Relaxed surfaces of NAsY2 (R-3m)

Miller indices refer to the conventional cell with roughly a = 3.7 Å, c = 19.1 Å. A slab's termination, or an adsorbate's site, needn't be the most stable one. Unless it was free, the lattice is the bulk crystal's, which may come from another functional.

A (10-14) slab (6 As, 6 N and 12 Y atoms), relaxed in r2SCAN:
24
Lattice="3.7395 0 0 0 7.6677 0 0 0 28.9464" pbc="T T F"
As 1.87 1.961 7.475
Y 0 4.138 7.767
N 1.87 5.856 8.04
Y 0 7.521 7.996
N 0 0.022 10.399
Y 1.87 5.917 10.354
Y 1.87 1.705 10.521
As 0 3.792 10.457
Y 0 0.116 12.995
N 1.87 1.813 13.108
As 1.87 5.653 13.153
Y 0 3.543 13.262
Y 1.87 1.928 15.684
N 0 3.658 15.838
As 0 7.486 15.794
Y 1.87 5.356 15.951
Y 0 3.766 18.426
As 1.87 1.679 18.489
N 1.87 5.449 18.548
Y 0 7.222 18.592
N 0 7.283 20.907
Y 1.87 5.618 20.951
Y 1.87 1.333 21.179
As 0 3.51 21.472
